Relaxed structures: Im-3m Na(110) on P-31m Ta2N(10-10)

9 cells of Na(110) on 4 of Ta2N(10-10), with [1-12] along [0001]; the film is strained by −2.9% and −3.9% in the plane and +2.7% along its normal. The learned potential PET-MAD placed the film on the substrate, for up to three pairs of terminations. DFT then relaxed up to 6 Å on each side of the interface, with the rest of the substrate held and the rest of the film rigid, and the same atoms of each slab alone.

The interface (N36Na36Ta72), relaxed in r2SCAN+rVV10:
144
Lattice="9.8464 0 0 0 10.5583 0 0 0 38.4" pbc="T T F"
N 2.459 2.641 7.465
N 7.382 2.641 7.465
N 2.459 7.92 7.465
N 7.382 7.92 7.465
Ta 3.489 0.927 7.618
Ta 8.412 0.927 7.618
Ta 1.423 4.347 7.611
Ta 6.347 4.347 7.611
Ta 3.489 6.206 7.618
Ta 8.412 6.206 7.618
Ta 1.423 9.627 7.611
Ta 6.347 9.627 7.611
N 0 0.001 8.924
N 4.923 0.001 8.924
N 0 5.28 8.924
N 4.923 5.28 8.924
Ta 1.209 1.736 8.994
Ta 6.132 1.736 8.994
Ta 3.714 3.539 8.991
Ta 8.638 3.539 8.991
Ta 1.209 7.015 8.994
Ta 6.132 7.015 8.994
Ta 3.714 8.819 8.991
Ta 8.638 8.819 8.991
Ta 3.705 0.862 10.523
Ta 8.629 0.862 10.523
N 2.462 2.643 10.517
N 7.385 2.643 10.517
Ta 1.208 4.417 10.523
Ta 6.132 4.417 10.523
Ta 3.705 6.142 10.523
Ta 8.629 6.142 10.523
N 2.462 7.922 10.517
N 7.385 7.922 10.517
Ta 1.208 9.696 10.523
Ta 6.132 9.696 10.523
Ta 3.703 3.51 12.049
Ta 8.626 3.51 12.049
N 2.462 5.278 12.047
N 7.385 5.278 12.047
Ta 3.703 8.789 12.049
Ta 8.626 8.789 12.049
N 2.462 10.557 12.047
N 7.385 10.557 12.047
Ta 1.22 1.767 12.051
Ta 6.143 1.767 12.051
Ta 1.22 7.046 12.051
Ta 6.143 7.046 12.051
Ta 3.71 0.88 13.572
Ta 8.634 0.88 13.572
N 0 2.64 13.572
N 4.923 2.64 13.572
Ta 1.213 4.399 13.572
Ta 6.136 4.399 13.572
Ta 3.71 6.159 13.572
Ta 8.634 6.159 13.572
N 0 7.919 13.572
N 4.923 7.919 13.572
Ta 1.213 9.678 13.572
Ta 6.136 9.678 13.572
N 2.463 0 15.097
N 7.383 -0.001 15.098
Ta 1.216 1.764 15.099
Ta 6.135 1.761 15.101
Ta 3.709 3.514 15.101
Ta 8.632 3.515 15.1
N 2.462 5.279 15.094
N 7.384 5.28 15.093
Ta 1.215 7.043 15.099
Ta 6.137 7.045 15.101
Ta 3.711 8.797 15.1
Ta 8.633 8.796 15.101
Ta 3.71 0.866 16.639
Ta 8.638 0.868 16.628
N 2.462 2.639 16.614
N 7.383 2.638 16.612
Ta 1.212 4.413 16.629
Ta 6.136 4.414 16.63
Ta 3.715 6.147 16.625
Ta 8.633 6.147 16.627
N 2.462 7.919 16.612
N 7.383 7.921 16.616
Ta 1.213 9.692 16.63
Ta 6.133 9.692 16.639
N 4.917 0.002 18.212
Ta 1.211 1.765 18.178
Ta 6.129 1.766 18.178
Ta 3.713 3.508 18.183
Ta 8.634 3.513 18.181
N 0 5.279 18.185
N 4.931 5.278 18.185
Ta 1.206 7.051 18.178
Ta 6.133 7.052 18.187
Ta 3.705 8.797 18.179
Ta 8.638 8.794 18.182
N 0.012 10.552 18.195
Ta 8.456 0.918 19.508
Ta 1.373 4.363 19.526
Ta 6.3 4.356 19.526
Ta 3.532 6.179 19.504
Ta 8.461 6.2 19.514
Ta 1.394 9.647 19.549
Ta 6.307 9.639 19.544
Ta 3.531 0.921 19.557
N 2.453 2.646 19.697
N 7.384 2.642 19.698
N 2.455 7.905 19.696
N 7.386 7.921 19.708
Na 0.969 1.65 21.616
Na 3.825 8.606 21.555
Na 6.289 1.572 21.721
Na 1.164 6.777 21.689
Na 8.642 9.083 21.709
Na 3.705 3.887 21.773
Na 8.622 3.935 21.769
Na 6.278 6.668 21.788
Na 3.474 0.536 22.878
Na 8.353 0.477 24.592
Na 1.493 5.009 24.608
Na 4.744 6.154 24.842
Na 8.275 7.338 24.902
Na 1.691 8.702 24.859
Na 5.302 9.549 25.017
Na 4.939 2.671 25.078
Na 8.082 3.898 25.081
Na 1.555 1.727 25.247
Na 3.286 0.373 27.91
Na 6.568 1.546 27.91
Na 0.004 2.719 27.91
Na 3.286 3.892 27.91
Na 6.568 5.066 27.91
Na 0.004 6.239 27.91
Na 3.286 7.412 27.91
Na 6.568 8.585 27.91
Na 0.004 9.758 27.91
Na 8.207 0.372 30.868
Na 1.642 1.545 30.868
Na 4.925 2.718 30.868
Na 8.207 3.891 30.868
Na 1.642 5.064 30.868
Na 4.925 6.237 30.868
Na 8.207 7.41 30.868
Na 1.642 8.584 30.868
Na 4.925 9.757 30.868

The strained slab of Im-3m Na(110) alone (Na36), relaxed in r2SCAN+rVV10:
36
Lattice="9.8464 0 0 0 10.5583 0 0 0 22.4" pbc="T T F"
Na 3.266 0.381 6.745
Na 6.548 1.554 6.745
Na 9.83 2.727 6.745
Na 3.266 3.9 6.745
Na 6.548 5.073 6.745
Na 9.83 6.247 6.745
Na 3.266 7.42 6.745
Na 6.548 8.593 6.745
Na 9.83 9.766 6.745
Na 8.193 0.385 9.708
Na 1.628 1.558 9.708
Na 4.91 2.731 9.708
Na 8.193 3.904 9.708
Na 1.628 5.077 9.708
Na 4.91 6.25 9.708
Na 8.193 7.423 9.708
Na 1.628 8.597 9.708
Na 4.91 9.77 9.708
Na 3.271 0.391 12.697
Na 6.553 1.564 12.697
Na 9.836 2.737 12.697
Na 3.271 3.91 12.697
Na 6.553 5.083 12.697
Na 9.836 6.257 12.697
Na 3.271 7.43 12.697
Na 6.553 8.603 12.697
Na 9.836 9.776 12.697
Na 8.192 0.39 15.655
Na 1.628 1.563 15.655
Na 4.91 2.736 15.655
Na 8.192 3.909 15.655
Na 1.628 5.082 15.655
Na 4.91 6.255 15.655
Na 8.192 7.428 15.655
Na 1.628 8.602 15.655
Na 4.91 9.775 15.655
